Relaxed structures from a DFT study of interstitial C at the metastable form of the coincidence interface of NiAl(110) with N-terminated wurtzite AlN(000-1)

They can include metastable forms and reference structures, such as a clean host or a free molecule. Learned potentials proposed many of the starting structures, and made any amorphous part.

A slab (Al98CN44Ni54, net moment 6.8 μB), relaxed in r2SCAN with the first 38 atoms held:
197
Lattice="0 8.0993 0 -11.4542 0 0 0 0 35.63" pbc="T T F"
N -9.821 0.411 13.834
N -4.625 1.876 13.835
N -7.736 2.589 13.781
N -10.871 3.323 13.76
N -2.55 4.084 13.802
N -5.661 4.83 13.828
N -8.753 5.549 13.825
N -0.423 6.28 13.809
N -3.589 7.029 13.772
N -6.723 7.764 13.758
N -1.492 1.144 13.863
Al -2.197 5.852 14.303
Al -3.248 0.661 14.429
Al -6.376 1.395 14.372
Al -9.485 2.189 14.405
Al -10.5 5.042 14.375
Al -5.342 6.616 14.374
Al -1.157 2.929 14.454
Al -4.289 3.638 14.496
Al -7.391 4.315 14.469
Al -8.442 7.317 14.474
Al -0.1 8.026 14.504
Ni -9.312 3.598 16.742
Ni -6.408 7.71 16.663
Ni -3.569 7.716 16.778
Al -7.868 1.613 16.922
Al -4.984 1.639 16.898
Al -2.144 1.629 16.937
Ni -6.478 3.649 16.888
Ni -0.73 3.635 16.87
Ni -3.63 3.664 16.94
Ni -9.245 7.667 16.92
Al -10.753 1.602 16.951
Al -10.72 5.675 17.004
Al -7.865 5.667 16.959
Al -5.024 5.658 16.972
Al -2.141 5.668 17.018
Ni -0.677 7.699 16.954
N -6.366 1.45 6.546
N -4.283 3.671 6.541
N -10.533 5.139 6.515
N -0.119 8.078 6.5
N -3.243 0.728 6.624
N -9.49 2.199 6.629
N -1.165 2.924 6.631
N -7.407 4.399 6.619
N -2.198 5.879 6.639
N -5.324 6.611 6.551
N -8.447 7.352 6.626
Al -9.891 0.412 6.948
Al -1.443 1.11 6.947
Al -4.662 1.943 6.921
Al -5.611 4.865 6.919
Al -0.392 6.337 6.905
Al -6.647 7.802 6.928
Al -7.696 2.593 6.962
Al -10.859 3.439 6.965
Al -2.587 4.093 6.973
Al -8.842 5.564 6.952
Al -3.63 7.044 6.976
N -9.813 0.405 8.892
N -1.506 1.153 8.892
N -4.601 1.864 8.894
N -7.755 2.628 8.901
N -10.869 3.333 8.909
N -2.522 4.093 8.911
N -5.671 4.809 8.892
N -8.769 5.562 8.896
N -0.459 6.295 8.901
N -3.558 7.034 8.92
N -6.716 7.764 8.903
Al -3.238 0.702 9.441
Al -6.358 1.427 9.38
Al -9.488 2.158 9.433
Al -1.162 2.898 9.439
Al -4.287 3.633 9.395
Al -7.402 4.382 9.434
Al -10.53 5.114 9.389
Al -2.183 5.85 9.442
Al -5.333 6.575 9.38
Al -8.447 7.32 9.43
Al -0.121 8.058 9.393
N -6.363 1.452 11.326
N -9.49 2.177 11.346
N -4.291 3.659 11.337
N -10.521 5.129 11.337
N -5.331 6.599 11.326
N -8.465 7.338 11.348
N -0.123 8.087 11.343
N -3.239 0.723 11.366
N -1.17 2.917 11.353
N -7.407 4.394 11.354
N -2.196 5.866 11.37
Al -6.712 7.788 11.837
Al -9.833 0.425 11.902
Al -1.493 1.164 11.92
Al -4.625 1.906 11.886
Al -7.742 2.629 11.862
Al -10.872 3.365 11.854
Al -2.551 4.099 11.882
Al -5.661 4.844 11.889
Al -8.776 5.579 11.894
Al -0.437 6.322 11.872
Al -3.59 7.057 11.851
Al -10.715 3.632 18.891
Al -7.886 3.632 18.89
Al -5.025 3.645 18.928
Al -2.145 3.645 18.924
Al -10.716 7.69 18.942
Al -7.83 7.692 18.893
Al -5.022 7.704 18.856
Al -2.17 7.701 18.913
Ni -9.284 1.59 18.955
Ni -6.432 1.635 18.952
Ni -3.598 1.638 18.979
Ni -0.719 1.613 18.979
Ni -9.268 5.666 18.99
Ni -6.446 5.652 18.994
Ni -3.607 5.675 18.97
Ni -0.7 5.671 18.973
Ni -9.292 3.639 20.929
Ni -0.704 3.641 20.932
Ni -6.431 7.692 20.938
Ni -3.595 7.699 20.94
Al -10.724 1.616 20.966
Al -7.86 1.615 20.971
Al -5.016 1.615 20.977
Al -2.154 1.618 20.976
Ni -6.443 3.643 20.96
Ni -3.587 3.646 20.965
Al -10.728 5.667 20.974
Al -7.863 5.668 20.987
Al -5.008 5.675 20.982
Al -2.153 5.673 20.971
Ni -9.278 7.691 20.967
Ni -0.719 7.696 20.967
Ni -9.293 1.611 22.987
Ni -6.433 1.634 23.001
Ni -3.592 1.624 23.002
Ni -0.708 1.611 22.98
Al -10.723 3.643 22.976
Al -7.88 3.64 22.98
Al -5.016 3.642 22.991
Al -2.134 3.643 22.967
Ni -9.298 5.677 22.988
Ni -6.428 5.651 22.991
Ni -3.581 5.661 23.002
Ni -0.719 5.676 22.984
Al -10.722 7.693 22.983
Al -7.844 7.696 23.006
Al -5.021 7.694 23.013
Al -2.167 7.693 22.997
Al -10.716 1.62 24.992
Al -7.862 1.617 25.003
Al -5.026 1.613 25.05
Al -2.157 1.613 24.99
Ni -9.278 3.644 25.045
Ni -6.464 3.65 25.015
Ni -3.571 3.642 24.976
Ni -0.709 3.638 24.994
Al -10.741 5.665 24.98
Al -7.859 5.672 24.979
Al -5.005 5.679 25.028
Al -2.149 5.676 25.015
Ni -9.278 7.689 25.045
Ni -0.687 7.697 25
Ni -6.458 7.698 25.13
Ni -3.616 7.698 25.076
Ni -0.712 1.632 26.942
Ni -9.311 5.676 26.905
Ni -9.284 1.598 26.973
Ni -3.555 1.616 27.047
Ni -6.518 1.661 27.031
Al -4.98 3.637 26.966
Al -2.14 3.657 27.001
Ni -6.46 5.629 26.964
Ni -0.674 5.662 27.006
Al -2.103 7.69 26.98
Al -10.696 3.636 27.055
Ni -3.584 5.685 27.069
Al -10.68 7.696 27.077
Al -7.934 3.628 27.199
Al -7.891 7.666 27.211
Al -5.07 7.714 27.167
Ni -7.981 5.478 28.841
Ni -6.221 3.715 28.875
Ni -3.582 3.677 28.925
Ni -0.731 3.663 28.899
Ni -0.725 7.69 28.91
Al -10.784 1.617 28.956
Al -10.605 5.672 29.007
Ni -3.281 7.712 29.009
Al -5.047 1.62 29.144
Al -2.084 1.69 29.147
Al -2.076 5.633 29.141
Al -5.161 5.8 29.146
C -5.109 7.767 29.298

A slab (Al98CN44Ni54, net moment 2.7 μB), relaxed in r2SCAN with the first 38 atoms held:
197
Lattice="0 8.0993 0 -11.4542 0 0 0 0 35.63" pbc="T T F"
N -9.821 0.411 13.834
N -4.625 1.876 13.835
N -7.736 2.589 13.781
N -10.871 3.323 13.76
N -2.55 4.084 13.802
N -5.661 4.83 13.828
N -8.753 5.549 13.825
N -0.423 6.28 13.809
N -3.589 7.029 13.772
N -6.723 7.764 13.758
N -1.492 1.144 13.863
Al -2.197 5.852 14.303
Al -3.248 0.661 14.429
Al -6.376 1.395 14.372
Al -9.485 2.189 14.405
Al -10.5 5.042 14.375
Al -5.342 6.616 14.374
Al -1.157 2.929 14.454
Al -4.289 3.638 14.496
Al -7.391 4.315 14.469
Al -8.442 7.317 14.474
Al -0.1 8.026 14.504
Ni -9.312 3.598 16.742
Ni -6.408 7.71 16.663
Ni -3.569 7.716 16.778
Al -7.868 1.613 16.922
Al -4.984 1.639 16.898
Al -2.144 1.629 16.937
Ni -6.478 3.649 16.888
Ni -0.73 3.635 16.87
Ni -3.63 3.664 16.94
Ni -9.245 7.667 16.92
Al -10.753 1.602 16.951
Al -10.72 5.675 17.004
Al -7.865 5.667 16.959
Al -5.024 5.658 16.972
Al -2.141 5.668 17.018
Ni -0.677 7.699 16.954
C -5.862 3.024 6.239
N -6.856 3.938 6.232
N -3.136 0.658 6.513
N -6.193 1.684 6.456
N -9.542 2.212 6.538
N -4.533 3.476 6.46
N -10.569 5.14 6.496
N -8.396 7.446 6.497
N -1.196 2.912 6.63
N -2.281 5.779 6.562
N -5.311 6.72 6.561
N -0.107 8.02 6.636
Al -9.788 0.469 6.91
Al -10.84 3.408 6.924
Al -2.658 4.051 6.906
Al -9.006 5.837 6.941
Al -0.517 6.213 6.922
Al -3.559 7.061 6.91
Al -6.676 7.851 6.883
Al -1.495 1.11 7.004
Al -7.878 2.582 6.987
Al -5.596 5.042 7.008
Al -4.417 1.681 7.116
N -8.744 5.552 8.812
N -9.844 0.39 8.891
N -1.46 1.137 8.933
N -7.738 2.628 8.886
N -10.897 3.358 8.904
N -2.585 4.044 8.851
N -5.661 4.838 8.893
N -0.467 6.293 8.899
N -3.555 7.025 8.94
N -6.688 7.838 8.865
N -4.59 1.855 8.972
Al -9.515 2.159 9.375
Al -1.168 2.9 9.432
Al -7.4 4.382 9.426
Al -10.522 5.113 9.372
Al -2.208 5.823 9.391
Al -5.32 6.625 9.378
Al -8.429 7.341 9.359
Al -0.108 8.04 9.449
Al -3.197 0.666 9.466
Al -6.36 1.452 9.452
Al -4.307 3.634 9.457
N -9.492 2.178 11.321
N -7.41 4.399 11.341
N -10.51 5.134 11.324
N -2.195 5.847 11.349
N -5.339 6.609 11.328
N -8.455 7.336 11.31
N -3.229 0.72 11.385
N -6.367 1.462 11.36
N -1.177 2.923 11.351
N -4.299 3.664 11.362
N -0.12 8.075 11.374
Al -10.87 3.367 11.839
Al -3.584 7.047 11.839
Al -6.717 7.789 11.842
Al -9.823 0.424 11.887
Al -1.486 1.166 11.926
Al -4.619 1.901 11.899
Al -7.757 2.636 11.864
Al -2.55 4.098 11.893
Al -5.67 4.856 11.896
Al -8.774 5.59 11.888
Al -0.44 6.308 11.869
Al -10.715 3.633 18.892
Al -7.886 3.632 18.89
Al -5.026 3.645 18.93
Al -2.144 3.646 18.926
Al -10.715 7.69 18.94
Al -7.833 7.693 18.891
Al -5.023 7.704 18.854
Al -2.169 7.701 18.912
Ni -9.284 1.591 18.953
Ni -6.434 1.634 18.952
Ni -3.597 1.637 18.979
Ni -0.718 1.614 18.978
Ni -9.267 5.665 18.991
Ni -6.448 5.654 18.996
Ni -3.607 5.677 18.971
Ni -0.698 5.671 18.974
Ni -9.292 3.64 20.931
Ni -0.702 3.642 20.935
Ni -6.436 7.693 20.931
Ni -3.597 7.699 20.934
Al -10.721 1.618 20.966
Al -7.865 1.616 20.971
Al -5.019 1.618 20.974
Al -2.151 1.619 20.973
Ni -6.448 3.643 20.965
Ni -3.587 3.645 20.967
Al -10.725 5.666 20.976
Al -7.866 5.668 20.99
Al -5.011 5.673 20.982
Al -2.149 5.672 20.971
Ni -9.28 7.691 20.966
Ni -0.712 7.696 20.962
Ni -9.292 1.613 22.991
Ni -6.444 1.629 22.994
Ni -3.594 1.62 22.988
Ni -0.699 1.611 22.975
Al -10.719 3.643 22.983
Al -7.883 3.641 22.993
Al -5.021 3.642 22.995
Al -2.132 3.643 22.971
Ni -9.298 5.677 22.997
Ni -6.439 5.655 22.992
Ni -3.581 5.664 22.993
Ni -0.709 5.676 22.986
Al -10.718 7.693 22.99
Al -7.855 7.695 23.007
Al -5.026 7.693 22.998
Al -2.156 7.693 22.982
Al -10.712 1.619 25.002
Al -7.866 1.616 25.017
Al -5.036 1.618 25.026
Al -2.146 1.615 24.963
Ni -6.477 3.646 25.045
Ni -3.571 3.641 24.987
Ni -0.693 3.638 25.008
Al -10.738 5.667 24.996
Al -7.861 5.672 24.998
Al -5.013 5.674 25.009
Al -2.138 5.674 24.996
Ni -3.606 7.699 25.029
Ni -0.684 7.698 25.011
Ni -9.282 3.645 25.069
Ni -9.279 7.689 25.066
Ni -6.463 7.697 25.102
Ni -0.729 1.62 26.94
Ni -9.316 5.678 26.931
Ni -9.294 1.602 26.992
Ni -3.548 1.603 26.974
Al -4.974 3.642 26.974
Al -2.149 3.655 26.991
Ni -6.432 5.661 26.988
Ni -3.571 5.699 27.006
Ni -0.694 5.673 27.019
Al -2.128 7.692 26.981
Ni -6.494 1.643 27.055
Al -10.702 3.638 27.088
Al -10.686 7.697 27.103
Al -5.066 7.713 27.122
Al -7.915 3.634 27.212
Al -7.881 7.673 27.229
Ni -6.203 3.698 28.897
Ni -3.537 3.669 28.924
Ni -0.793 3.664 28.905
Ni -7.955 5.494 28.852
Ni -3.498 7.705 28.907
Ni -0.782 7.688 28.912
Al -10.839 1.626 28.962
Al -4.943 1.632 29.035
Al -10.634 5.661 29.017
Al -5.018 5.731 29.071
Al -2.14 5.679 29.148
Al -2.144 1.633 29.151

A slab (Al98N44Ni54, net moment 6.8 μB), relaxed in r2SCAN with the first 38 atoms held:
196
Lattice="0 8.0993 0 -11.4542 0 0 0 0 35.63" pbc="T T F"
N -9.821 0.411 13.834
N -4.625 1.876 13.835
N -7.736 2.589 13.781
N -10.871 3.323 13.76
N -2.55 4.084 13.802
N -5.661 4.83 13.828
N -8.753 5.549 13.825
N -0.423 6.28 13.809
N -3.589 7.029 13.772
N -6.723 7.764 13.758
N -1.492 1.144 13.863
Al -2.197 5.852 14.303
Al -3.248 0.661 14.429
Al -6.376 1.395 14.372
Al -9.485 2.189 14.405
Al -10.5 5.042 14.375
Al -5.342 6.616 14.374
Al -1.157 2.929 14.454
Al -4.289 3.638 14.496
Al -7.391 4.315 14.469
Al -8.442 7.317 14.474
Al -0.1 8.026 14.504
Ni -9.312 3.598 16.742
Ni -6.408 7.71 16.663
Ni -3.569 7.716 16.778
Al -7.868 1.613 16.922
Al -4.984 1.639 16.898
Al -2.144 1.629 16.937
Ni -6.478 3.649 16.888
Ni -0.73 3.635 16.87
Ni -3.63 3.664 16.94
Ni -9.245 7.667 16.92
Al -10.753 1.602 16.951
Al -10.72 5.675 17.004
Al -7.865 5.667 16.959
Al -5.024 5.658 16.972
Al -2.141 5.668 17.018
Ni -0.677 7.699 16.954
N -3.241 0.718 6.508
N -9.493 2.193 6.545
N -4.28 3.662 6.502
N -10.534 5.132 6.55
N -8.45 7.353 6.542
N -6.362 1.46 6.629
N -1.158 2.935 6.632
N -7.408 4.411 6.617
N -2.199 5.881 6.64
N -5.328 6.606 6.633
N -0.119 8.08 6.622
Al -9.778 0.446 6.918
Al -4.554 1.918 6.895
Al -10.813 3.385 6.932
Al -5.608 4.792 6.942
Al -8.828 5.624 6.921
Al -1.553 1.146 6.953
Al -7.796 2.626 6.963
Al -2.599 4.095 6.957
Al -0.407 6.276 6.974
Al -3.568 7.121 6.97
Al -6.753 7.774 6.97
N -9.841 0.394 8.891
N -1.483 1.145 8.897
N -4.624 1.875 8.887
N -7.725 2.614 8.903
N -10.879 3.347 8.907
N -2.521 4.09 8.904
N -5.672 4.834 8.887
N -8.768 5.544 8.893
N -0.462 6.31 8.915
N -3.575 7.017 8.917
N -6.688 7.773 8.909
Al -3.243 0.702 9.394
Al -6.347 1.434 9.428
Al -9.495 2.157 9.382
Al -1.154 2.9 9.435
Al -4.288 3.635 9.385
Al -7.405 4.378 9.433
Al -10.521 5.108 9.392
Al -2.195 5.844 9.445
Al -5.325 6.579 9.431
Al -8.457 7.314 9.387
Al -0.116 8.068 9.444
N -3.24 0.724 11.344
N -6.362 1.449 11.348
N -9.489 2.178 11.324
N -4.293 3.661 11.331
N -10.523 5.132 11.34
N -5.332 6.598 11.347
N -8.461 7.339 11.328
N -1.172 2.917 11.353
N -7.403 4.392 11.354
N -2.196 5.867 11.37
N -0.124 8.085 11.368
Al -10.87 3.363 11.847
Al -6.719 7.786 11.846
Al -9.826 0.428 11.894
Al -1.499 1.167 11.919
Al -4.62 1.906 11.886
Al -7.748 2.629 11.86
Al -2.551 4.098 11.881
Al -5.661 4.839 11.898
Al -8.775 5.583 11.885
Al -0.437 6.318 11.881
Al -3.586 7.063 11.852
Al -10.716 3.633 18.892
Al -7.886 3.632 18.89
Al -5.026 3.645 18.93
Al -2.144 3.646 18.926
Al -10.715 7.691 18.94
Al -7.833 7.693 18.891
Al -5.023 7.704 18.854
Al -2.169 7.701 18.913
Ni -9.284 1.591 18.953
Ni -6.434 1.635 18.952
Ni -3.597 1.637 18.979
Ni -0.718 1.614 18.978
Ni -9.267 5.665 18.99
Ni -6.448 5.654 18.996
Ni -3.607 5.677 18.971
Ni -0.698 5.671 18.974
Ni -9.292 3.641 20.931
Ni -0.702 3.642 20.936
Ni -6.436 7.694 20.931
Ni -3.597 7.7 20.934
Al -10.721 1.618 20.966
Al -7.865 1.616 20.971
Al -5.019 1.618 20.974
Al -2.151 1.619 20.973
Ni -6.448 3.644 20.965
Ni -3.587 3.646 20.967
Al -10.725 5.667 20.976
Al -7.866 5.668 20.99
Al -5.011 5.673 20.982
Al -2.149 5.673 20.971
Ni -9.28 7.692 20.966
Ni -0.712 7.696 20.962
Ni -9.292 1.613 22.992
Ni -6.444 1.629 22.995
Ni -3.594 1.62 22.988
Ni -0.699 1.612 22.975
Al -10.719 3.644 22.983
Al -7.883 3.641 22.993
Al -5.021 3.643 22.995
Al -2.132 3.643 22.971
Ni -9.298 5.677 22.997
Ni -6.439 5.655 22.992
Ni -3.581 5.664 22.993
Ni -0.709 5.676 22.986
Al -10.718 7.694 22.99
Al -7.855 7.696 23.007
Al -5.026 7.694 22.998
Al -2.156 7.694 22.983
Al -10.713 1.619 25.002
Al -7.866 1.617 25.017
Al -5.036 1.618 25.027
Al -2.146 1.616 24.963
Ni -6.477 3.647 25.045
Ni -3.571 3.641 24.988
Ni -0.693 3.638 25.008
Al -10.738 5.668 24.996
Al -7.861 5.672 24.998
Al -5.013 5.675 25.009
Al -2.138 5.675 24.996
Ni -3.606 7.699 25.029
Ni -0.684 7.699 25.011
Ni -9.282 3.646 25.069
Ni -9.279 7.689 25.066
Ni -6.463 7.697 25.102
Ni -0.729 1.621 26.94
Ni -9.316 5.678 26.931
Ni -9.295 1.603 26.992
Ni -3.548 1.603 26.974
Al -4.974 3.643 26.975
Al -2.149 3.655 26.991
Ni -6.432 5.661 26.988
Ni -3.571 5.7 27.007
Ni -0.695 5.674 27.019
Al -2.128 7.692 26.981
Ni -6.495 1.643 27.055
Al -10.702 3.638 27.088
Al -10.686 7.697 27.103
Al -5.066 7.713 27.122
Al -7.915 3.635 27.212
Al -7.881 7.674 27.229
Ni -6.204 3.698 28.898
Ni -3.537 3.669 28.924
Ni -0.793 3.664 28.905
Ni -7.956 5.494 28.852
Ni -3.498 7.705 28.907
Ni -0.782 7.689 28.912
Al -10.839 1.626 28.962
Al -4.943 1.632 29.035
Al -10.634 5.661 29.016
Al -5.018 5.732 29.072
Al -2.14 5.679 29.148
Al -2.144 1.633 29.151

A slab (Al98CN44Ni54, net moment 6.8 μB), relaxed in r2SCAN with the first 38 atoms held:
197
Lattice="0 8.0993 0 -11.4542 0 0 0 0 35.63" pbc="T T F"
N -9.821 0.411 13.834
N -4.625 1.876 13.835
N -7.736 2.589 13.781
N -10.871 3.323 13.76
N -2.55 4.084 13.802
N -5.661 4.83 13.828
N -8.753 5.549 13.825
N -0.423 6.28 13.809
N -3.589 7.029 13.772
N -6.723 7.764 13.758
N -1.492 1.144 13.863
Al -2.197 5.852 14.303
Al -3.248 0.661 14.429
Al -6.376 1.395 14.372
Al -9.485 2.189 14.405
Al -10.5 5.042 14.375
Al -5.342 6.616 14.374
Al -1.157 2.929 14.454
Al -4.289 3.638 14.496
Al -7.391 4.315 14.469
Al -8.442 7.317 14.474
Al -0.1 8.026 14.504
Ni -9.312 3.598 16.742
Ni -6.408 7.71 16.663
Ni -3.569 7.716 16.778
Al -7.868 1.613 16.922
Al -4.984 1.639 16.898
Al -2.144 1.629 16.937
Ni -6.478 3.649 16.888
Ni -0.73 3.635 16.87
Ni -3.63 3.664 16.94
Ni -9.245 7.667 16.92
Al -10.753 1.602 16.951
Al -10.72 5.675 17.004
Al -7.865 5.667 16.959
Al -5.024 5.658 16.972
Al -2.141 5.668 17.018
Ni -0.677 7.699 16.954
N -6.367 1.45 6.545
N -4.284 3.671 6.541
N -10.532 5.139 6.514
N -0.119 8.079 6.5
N -3.243 0.728 6.623
N -9.49 2.199 6.629
N -1.165 2.923 6.631
N -7.408 4.399 6.618
N -2.197 5.879 6.639
N -5.323 6.611 6.552
N -8.446 7.353 6.626
Al -9.89 0.412 6.948
Al -1.444 1.11 6.947
Al -4.662 1.942 6.92
Al -5.611 4.865 6.918
Al -0.391 6.337 6.903
Al -6.646 7.802 6.928
Al -7.696 2.593 6.961
Al -10.859 3.44 6.964
Al -2.588 4.093 6.974
Al -8.842 5.565 6.952
Al -3.629 7.045 6.977
N -9.813 0.405 8.892
N -1.506 1.153 8.891
N -4.602 1.864 8.894
N -7.755 2.628 8.9
N -10.869 3.333 8.909
N -2.523 4.093 8.911
N -5.671 4.809 8.891
N -8.77 5.562 8.895
N -0.459 6.295 8.901
N -3.558 7.034 8.92
N -6.717 7.764 8.903
Al -3.238 0.702 9.441
Al -6.358 1.427 9.38
Al -9.488 2.158 9.433
Al -1.162 2.898 9.438
Al -4.288 3.632 9.395
Al -7.402 4.382 9.434
Al -10.53 5.114 9.389
Al -2.183 5.85 9.441
Al -5.333 6.575 9.38
Al -8.447 7.32 9.431
Al -0.121 8.057 9.393
N -6.363 1.452 11.326
N -9.49 2.177 11.346
N -4.291 3.659 11.337
N -10.521 5.129 11.337
N -5.331 6.599 11.325
N -8.465 7.338 11.348
N -0.123 8.086 11.344
N -3.239 0.724 11.365
N -1.17 2.917 11.352
N -7.407 4.394 11.354
N -2.197 5.866 11.37
Al -6.712 7.788 11.837
Al -9.833 0.425 11.903
Al -1.493 1.164 11.92
Al -4.625 1.906 11.886
Al -7.742 2.629 11.862
Al -10.872 3.365 11.854
Al -2.551 4.098 11.882
Al -5.661 4.844 11.888
Al -8.776 5.579 11.894
Al -0.437 6.321 11.871
Al -3.59 7.057 11.851
Al -10.717 3.634 18.895
Al -7.888 3.633 18.893
Al -5.026 3.645 18.93
Al -2.143 3.646 18.927
Al -10.717 7.691 18.941
Al -7.833 7.694 18.89
Al -5.022 7.705 18.853
Al -2.167 7.702 18.912
Ni -9.287 1.591 18.951
Ni -6.434 1.637 18.954
Ni -3.595 1.638 18.979
Ni -0.718 1.613 18.977
Ni -9.271 5.667 18.989
Ni -6.446 5.654 18.995
Ni -3.605 5.677 18.969
Ni -0.699 5.673 18.975
Ni -9.294 3.643 20.94
Ni -0.704 3.643 20.937
Ni -6.433 7.692 20.927
Ni -3.594 7.7 20.932
Al -10.724 1.622 20.968
Al -7.865 1.617 20.968
Al -5.017 1.619 20.972
Al -2.152 1.621 20.977
Ni -6.448 3.645 20.97
Ni -3.584 3.646 20.968
Al -10.73 5.665 20.979
Al -7.87 5.669 20.984
Al -5.007 5.673 20.976
Al -2.145 5.673 20.977
Ni -9.284 7.695 20.963
Ni -0.714 7.697 20.967
Ni -9.291 1.611 22.99
Ni -6.436 1.632 22.993
Ni -3.601 1.618 22.998
Ni -0.704 1.611 22.981
Al -10.713 3.645 22.997
Al -7.887 3.641 22.994
Al -5.016 3.643 22.995
Al -2.135 3.646 22.975
Ni -6.433 5.649 22.973
Ni -9.301 5.682 22.994
Ni -3.584 5.667 22.994
Ni -0.705 5.678 23.009
Al -10.72 7.694 22.985
Al -7.851 7.697 22.991
Al -5.027 7.696 22.993
Al -2.159 7.694 22.989
Al -10.722 1.626 24.987
Al -7.857 1.631 25.01
Al -2.142 1.613 24.973
Ni -3.577 3.64 24.994
Ni -6.458 3.661 25.008
Ni -0.713 3.65 25.008
Al -10.715 5.66 25.019
Al -7.853 5.669 24.976
Al -5.021 5.682 25.005
Al -2.146 5.684 25.008
Ni -9.272 7.69 25.025
Ni -3.629 7.712 25.029
Ni -0.671 7.688 25.009
Al -5.061 1.63 25.057
Ni -9.245 3.642 25.096
Ni -6.472 7.704 25.079
Ni -9.301 1.577 26.92
Ni -9.219 5.664 26.931
Ni -3.531 1.606 26.966
Ni -0.703 1.582 26.966
Al -10.774 3.639 27.008
Al -4.988 3.648 26.969
Al -2.149 3.666 26.996
Ni -6.461 5.642 26.968
Ni -3.605 5.721 26.999
Ni -0.679 5.709 27.042
Al -2.14 7.692 26.973
Ni -6.646 1.77 27.135
Al -10.645 7.67 27.089
Al -5.111 7.753 27.108
Al -7.874 7.701 27.213
Al -8.463 3.458 28.256
Ni -6.189 3.733 28.899
Ni -3.523 3.689 28.917
Ni -7.785 5.681 28.894
Ni -3.529 7.731 28.882
Ni -0.742 7.691 28.898
Al -10.773 1.617 29.008
Al -4.973 1.663 29.009
Ni -0.85 3.671 28.976
Al -10.51 5.581 29.016
Al -2.164 1.619 29.129
Al -2.17 5.718 29.126
Al -5.033 5.771 29.077
C -10.373 3.562 29.151
